Relaxed structures from a DFT study of the step SnH4(g) → SnH3* + H* (at the two atoms of one dimer (bare Ge and bare Ge)) on otherwise H-covered Si(001)-2×1

They can include metastable forms, forms that only their symmetry keeps from distorting, and reference structures, such as a clean host or a free molecule. Many lattices were held, and may come from another functional. Learned potentials proposed many of the starting structures, and made any amorphous part.

A slab (2 Ge, 50 H, 110 Si and 1 Sn atoms), relaxed in r2SCAN+rVV10 with the first 64 atoms held:
163
Lattice="15.3748 0 0 0 15.3748 0 0 0 23" pbc="T T F"
H 1.922 0.789 4.75
H 5.766 0.789 4.75
H 9.609 0.789 4.75
H 13.453 0.789 4.75
H 1.922 3.055 4.75
H 5.766 3.055 4.75
H 9.609 3.055 4.75
H 13.453 3.055 4.75
H 1.922 4.633 4.75
H 5.766 4.633 4.75
H 9.609 4.633 4.75
H 13.453 4.633 4.75
H 1.922 6.899 4.75
H 5.766 6.899 4.75
H 9.609 6.899 4.75
H 13.453 6.899 4.75
H 1.922 8.476 4.75
H 5.766 8.476 4.75
H 9.609 8.476 4.75
H 13.453 8.476 4.75
H 1.922 10.742 4.75
H 5.766 10.742 4.75
H 9.609 10.742 4.75
H 13.453 10.742 4.75
H 1.922 12.32 4.75
H 5.766 12.32 4.75
H 9.609 12.32 4.75
H 13.453 12.32 4.75
H 1.922 14.586 4.75
H 5.766 14.586 4.75
H 9.609 14.586 4.75
H 13.453 14.586 4.75
Si 1.922 1.922 5.718
Si 5.766 1.922 5.718
Si 9.609 1.922 5.718
Si 13.453 1.922 5.718
Si 1.922 5.766 5.718
Si 5.766 5.766 5.718
Si 9.609 5.766 5.718
Si 13.453 5.766 5.718
Si 1.922 9.609 5.718
Si 5.766 9.609 5.718
Si 9.609 9.609 5.718
Si 13.453 9.609 5.718
Si 1.922 13.453 5.718
Si 5.766 13.453 5.718
Si 9.609 13.453 5.718
Si 13.453 13.453 5.718
Si 0 1.922 7.077
Si 3.844 1.922 7.077
Si 7.687 1.922 7.077
Si 11.531 1.922 7.077
Si 0 5.766 7.077
Si 3.844 5.766 7.077
Si 7.687 5.766 7.077
Si 11.531 5.766 7.077
Si 0 9.609 7.077
Si 3.844 9.609 7.077
Si 7.687 9.609 7.077
Si 11.531 9.609 7.077
Si 0 13.453 7.077
Si 3.844 13.453 7.077
Si 7.687 13.453 7.077
Si 11.531 13.453 7.077
Si 3.876 0 8.433
Si 7.654 0 8.433
Si 11.565 0 8.432
Si 15.343 0 8.433
Si 3.876 3.843 8.433
Si 7.654 3.843 8.432
Si 11.563 3.843 8.433
Si 15.344 3.843 8.431
Si 3.877 7.687 8.435
Si 7.655 7.687 8.434
Si 11.562 7.687 8.435
Si 15.342 7.687 8.433
Si 3.875 11.531 8.433
Si 7.654 11.532 8.432
Si 11.563 11.531 8.433
Si 15.344 11.532 8.431
Si 1.922 0 9.707
Si 9.61 0 9.704
Si 1.922 3.843 9.707
Si 9.608 3.843 9.705
Si 1.922 7.687 9.707
Si 9.608 7.687 9.71
Si 1.922 11.531 9.707
Si 9.607 11.533 9.704
Si 5.765 0 9.874
Si 13.454 0 9.873
Si 5.765 3.842 9.873
Si 13.456 3.84 9.87
Si 5.767 7.687 9.877
Si 13.453 7.687 9.874
Si 5.764 11.533 9.872
Si 13.456 11.534 9.87
Si 1.922 1.922 11.021
Si 9.61 1.921 11.019
Si 1.922 5.765 11.021
Si 9.608 5.763 11.022
Si 1.921 9.609 11.021
Si 9.606 9.613 11.021
Si 1.922 13.452 11.021
Si 9.61 13.454 11.018
Si 5.766 1.921 11.275
Si 13.455 1.921 11.273
Si 5.765 5.762 11.275
Si 13.458 5.761 11.269
Si 5.764 9.613 11.275
Si 13.458 9.614 11.269
Si 5.765 13.453 11.275
Si 13.455 13.454 11.273
Si 0.111 1.922 12.513
Si 3.734 1.922 12.514
Si 7.798 1.916 12.512
Si 11.423 1.916 12.51
Si 7.795 5.74 12.513
Si 11.428 5.743 12.498
Si 0.11 5.764 12.514
Si 3.734 5.764 12.514
Si 0.109 9.61 12.515
Si 3.733 9.61 12.514
Si 7.794 9.635 12.513
Si 11.426 9.633 12.495
Si 0.11 13.453 12.514
Si 3.734 13.453 12.514
Si 7.798 13.459 12.511
Si 11.423 13.458 12.51
Si 0.718 0 13.731
Si 3.126 0 13.732
Si 8.407 0 13.731
Si 10.814 0 13.731
Si 0.717 3.843 13.733
Si 3.125 3.843 13.733
Si 8.41 3.829 13.734
Si 10.818 3.834 13.729
Si 0.718 7.687 13.731
Si 3.126 7.687 13.731
Si 0.717 11.531 13.733
Si 3.124 11.531 13.733
Si 8.409 11.546 13.734
Si 10.817 11.54 13.728
Ge 8.379 7.688 13.776
Ge 10.88 7.689 13.782
H 0.184 0 15.125
H 3.66 0 15.125
H 7.872 -0.001 15.124
H 11.351 0 15.123
H 0.182 3.843 15.126
H 3.66 3.843 15.126
H 7.877 3.832 15.129
H 11.355 3.841 15.122
H 0.187 7.685 15.126
H 3.659 7.687 15.125
H 0.18 11.529 15.126
H 3.66 11.531 15.126
H 7.875 11.544 15.128
H 11.355 11.532 15.121
H 7.831 7.687 15.213
Sn 11.979 7.719 16.149
H 13.025 9.069 16.282
H 12.899 6.294 16.385
H 10.79 7.818 17.375

A slab (2 Ge, 50 H, 110 Si and 1 Sn atoms), relaxed in rev-vdW-DF2 with the first 64 atoms held:
163
Lattice="15.3748 0 0 0 15.3748 0 0 0 23" pbc="T T F"
H 1.922 0.789 4.75
H 5.766 0.789 4.75
H 9.609 0.789 4.75
H 13.453 0.789 4.75
H 1.922 3.055 4.75
H 5.766 3.055 4.75
H 9.609 3.055 4.75
H 13.453 3.055 4.75
H 1.922 4.633 4.75
H 5.766 4.633 4.75
H 9.609 4.633 4.75
H 13.453 4.633 4.75
H 1.922 6.899 4.75
H 5.766 6.899 4.75
H 9.609 6.899 4.75
H 13.453 6.899 4.75
H 1.922 8.476 4.75
H 5.766 8.476 4.75
H 9.609 8.476 4.75
H 13.453 8.476 4.75
H 1.922 10.742 4.75
H 5.766 10.742 4.75
H 9.609 10.742 4.75
H 13.453 10.742 4.75
H 1.922 12.32 4.75
H 5.766 12.32 4.75
H 9.609 12.32 4.75
H 13.453 12.32 4.75
H 1.922 14.586 4.75
H 5.766 14.586 4.75
H 9.609 14.586 4.75
H 13.453 14.586 4.75
Si 1.922 1.922 5.718
Si 5.766 1.922 5.718
Si 9.609 1.922 5.718
Si 13.453 1.922 5.718
Si 1.922 5.766 5.718
Si 5.766 5.766 5.718
Si 9.609 5.766 5.718
Si 13.453 5.766 5.718
Si 1.922 9.609 5.718
Si 5.766 9.609 5.718
Si 9.609 9.609 5.718
Si 13.453 9.609 5.718
Si 1.922 13.453 5.718
Si 5.766 13.453 5.718
Si 9.609 13.453 5.718
Si 13.453 13.453 5.718
Si 0 1.922 7.077
Si 3.844 1.922 7.077
Si 7.687 1.922 7.077
Si 11.531 1.922 7.077
Si 0 5.766 7.077
Si 3.844 5.766 7.077
Si 7.687 5.766 7.077
Si 11.531 5.766 7.077
Si 0 9.609 7.077
Si 3.844 9.609 7.077
Si 7.687 9.609 7.077
Si 11.531 9.609 7.077
Si 0 13.453 7.077
Si 3.844 13.453 7.077
Si 7.687 13.453 7.077
Si 11.531 13.453 7.077
Si 3.876 0 8.444
Si 7.654 0 8.443
Si 11.564 0 8.443
Si 15.343 0 8.443
Si 3.875 3.843 8.443
Si 7.655 3.843 8.443
Si 11.563 3.844 8.444
Si 15.344 3.843 8.442
Si 3.877 7.687 8.446
Si 7.656 7.687 8.445
Si 11.561 7.687 8.446
Si 15.342 7.687 8.444
Si 3.875 11.531 8.443
Si 7.654 11.532 8.443
Si 11.563 11.531 8.444
Si 15.344 11.532 8.442
Si 1.922 0 9.728
Si 9.61 0 9.726
Si 1.922 3.844 9.728
Si 9.608 3.844 9.729
Si 1.922 7.687 9.729
Si 9.608 7.687 9.734
Si 1.922 11.531 9.728
Si 9.607 11.532 9.728
Si 5.765 0 9.892
Si 13.454 0 9.891
Si 5.764 3.841 9.89
Si 13.455 3.841 9.889
Si 5.768 7.687 9.896
Si 13.452 7.687 9.893
Si 5.764 11.533 9.89
Si 13.455 11.534 9.889
Si 1.922 1.922 11.053
Si 9.61 1.92 11.052
Si 1.921 5.765 11.054
Si 9.607 5.764 11.059
Si 1.921 9.609 11.054
Si 9.606 9.611 11.057
Si 1.922 13.453 11.054
Si 9.61 13.454 11.052
Si 5.765 1.921 11.302
Si 13.455 1.921 11.3
Si 5.764 5.761 11.301
Si 13.457 5.761 11.298
Si 5.764 9.614 11.301
Si 13.457 9.614 11.297
Si 5.765 13.454 11.302
Si 13.455 13.454 11.3
Si 11.43 5.742 12.543
Si 11.428 9.633 12.54
Si 0.107 1.922 12.554
Si 3.737 1.922 12.554
Si 7.795 1.915 12.551
Si 11.426 1.916 12.55
Si 7.79 5.738 12.555
Si 0.107 5.764 12.555
Si 3.737 5.764 12.553
Si 0.106 9.61 12.556
Si 3.736 9.611 12.553
Si 7.79 9.637 12.555
Si 0.107 13.452 12.554
Si 3.737 13.453 12.554
Si 7.795 13.46 12.551
Si 11.426 13.459 12.55
Si 0.713 0 13.784
Si 3.13 0 13.784
Si 8.402 0 13.784
Si 10.819 0 13.783
Si 0.713 3.843 13.786
Si 3.13 3.843 13.785
Si 8.405 3.826 13.787
Si 10.822 3.831 13.783
Si 0.717 7.687 13.783
Si 3.133 7.687 13.782
Ge 8.365 7.688 13.838
Si 0.712 11.531 13.786
Si 3.129 11.531 13.785
Si 8.405 11.548 13.787
Si 10.822 11.543 13.782
Ge 10.885 7.689 13.85
H 0.167 0 15.187
H 3.676 0 15.187
H 7.854 -0.001 15.186
H 11.367 0 15.185
H 0.165 3.844 15.189
H 3.677 3.844 15.187
H 7.858 3.827 15.19
H 11.37 3.836 15.186
H 0.176 7.685 15.188
H 3.678 7.688 15.185
H 0.165 11.53 15.189
H 3.677 11.531 15.188
H 7.858 11.546 15.19
H 11.37 11.536 15.184
H 7.796 7.688 15.284
Sn 12.013 7.717 16.225
H 13.064 9.082 16.342
H 12.947 6.282 16.446
H 10.831 7.814 17.476

A slab (2 Ge, 50 H, 110 Si and 1 Sn atoms), relaxed in PBEsol with the first 64 atoms held:
163
Lattice="15.3748 0 0 0 15.3748 0 0 0 23" pbc="T T F"
H 1.922 0.789 4.75
H 5.766 0.789 4.75
H 9.609 0.789 4.75
H 13.453 0.789 4.75
H 1.922 3.055 4.75
H 5.766 3.055 4.75
H 9.609 3.055 4.75
H 13.453 3.055 4.75
H 1.922 4.633 4.75
H 5.766 4.633 4.75
H 9.609 4.633 4.75
H 13.453 4.633 4.75
H 1.922 6.899 4.75
H 5.766 6.899 4.75
H 9.609 6.899 4.75
H 13.453 6.899 4.75
H 1.922 8.476 4.75
H 5.766 8.476 4.75
H 9.609 8.476 4.75
H 13.453 8.476 4.75
H 1.922 10.742 4.75
H 5.766 10.742 4.75
H 9.609 10.742 4.75
H 13.453 10.742 4.75
H 1.922 12.32 4.75
H 5.766 12.32 4.75
H 9.609 12.32 4.75
H 13.453 12.32 4.75
H 1.922 14.586 4.75
H 5.766 14.586 4.75
H 9.609 14.586 4.75
H 13.453 14.586 4.75
Si 1.922 1.922 5.718
Si 5.766 1.922 5.718
Si 9.609 1.922 5.718
Si 13.453 1.922 5.718
Si 1.922 5.766 5.718
Si 5.766 5.766 5.718
Si 9.609 5.766 5.718
Si 13.453 5.766 5.718
Si 1.922 9.609 5.718
Si 5.766 9.609 5.718
Si 9.609 9.609 5.718
Si 13.453 9.609 5.718
Si 1.922 13.453 5.718
Si 5.766 13.453 5.718
Si 9.609 13.453 5.718
Si 13.453 13.453 5.718
Si 0 1.922 7.077
Si 3.844 1.922 7.077
Si 7.687 1.922 7.077
Si 11.531 1.922 7.077
Si 0 5.766 7.077
Si 3.844 5.766 7.077
Si 7.687 5.766 7.077
Si 11.531 5.766 7.077
Si 0 9.609 7.077
Si 3.844 9.609 7.077
Si 7.687 9.609 7.077
Si 11.531 9.609 7.077
Si 0 13.453 7.077
Si 3.844 13.453 7.077
Si 7.687 13.453 7.077
Si 11.531 13.453 7.077
Si 3.879 0 8.432
Si 7.652 0 8.432
Si 11.567 0 8.432
Si 15.341 0 8.432
Si 3.879 3.843 8.432
Si 7.653 3.843 8.432
Si 11.565 3.844 8.433
Si 15.342 3.843 8.431
Si 3.88 7.687 8.434
Si 7.654 7.687 8.434
Si 11.564 7.687 8.434
Si 15.34 7.687 8.433
Si 3.878 11.531 8.432
Si 7.652 11.532 8.432
Si 11.565 11.531 8.432
Si 15.342 11.532 8.431
Si 1.922 0 9.704
Si 9.61 0 9.701
Si 1.922 3.843 9.703
Si 9.609 3.844 9.705
Si 1.922 7.687 9.703
Si 9.609 7.687 9.709
Si 1.922 11.531 9.703
Si 9.608 11.532 9.703
Si 5.765 0 9.874
Si 13.455 0 9.873
Si 5.765 3.842 9.873
Si 13.455 3.841 9.871
Si 5.768 7.687 9.878
Si 13.453 7.687 9.874
Si 5.765 11.532 9.873
Si 13.455 11.534 9.87
Si 1.923 1.922 11.019
Si 9.61 1.921 11.018
Si 1.923 5.765 11.019
Si 9.609 5.764 11.025
Si 1.922 9.609 11.019
Si 9.607 9.611 11.022
Si 1.923 13.453 11.019
Si 9.611 13.454 11.018
Si 5.766 1.921 11.273
Si 13.455 1.921 11.272
Si 5.766 5.762 11.274
Si 13.457 5.761 11.268
Si 5.765 9.612 11.274
Si 13.457 9.614 11.267
Si 5.766 13.453 11.273
Si 13.455 13.454 11.272
Si 0.11 1.922 12.51
Si 3.735 1.922 12.51
Si 7.798 1.916 12.508
Si 11.425 1.917 12.507
Si 7.795 5.741 12.512
Si 11.429 5.746 12.502
Si 0.11 5.764 12.509
Si 3.735 5.765 12.51
Si 0.11 9.61 12.509
Si 3.734 9.61 12.51
Si 7.795 9.634 12.512
Si 11.427 9.63 12.497
Si 0.11 13.453 12.51
Si 3.735 13.453 12.511
Si 7.798 13.459 12.507
Si 11.425 13.459 12.507
Si 0.723 0 13.724
Si 3.122 0 13.725
Si 8.412 0 13.724
Si 10.811 0 13.724
Si 0.722 3.843 13.725
Si 3.122 3.843 13.725
Si 8.414 3.828 13.728
Si 10.814 3.834 13.723
Si 0.721 7.687 13.722
Si 3.122 7.687 13.724
Si 0.722 11.531 13.725
Si 3.121 11.531 13.725
Si 8.414 11.547 13.727
Si 10.814 11.541 13.721
Ge 8.381 7.688 13.775
Ge 10.875 7.69 13.791
H 0.189 0 15.133
H 3.656 0 15.133
H 7.876 -0.001 15.132
H 11.347 0 15.131
H 0.187 3.844 15.133
H 3.656 3.844 15.133
H 7.88 3.829 15.136
H 11.351 3.84 15.132
H 0.184 7.687 15.13
H 3.654 7.688 15.133
H 0.187 11.529 15.133
H 3.656 11.531 15.134
H 7.88 11.545 15.136
H 11.351 11.532 15.129
H 7.83 7.688 15.22
Sn 11.952 7.724 16.167
H 13.003 9.075 16.299
H 12.869 6.294 16.405
H 10.756 7.827 17.392
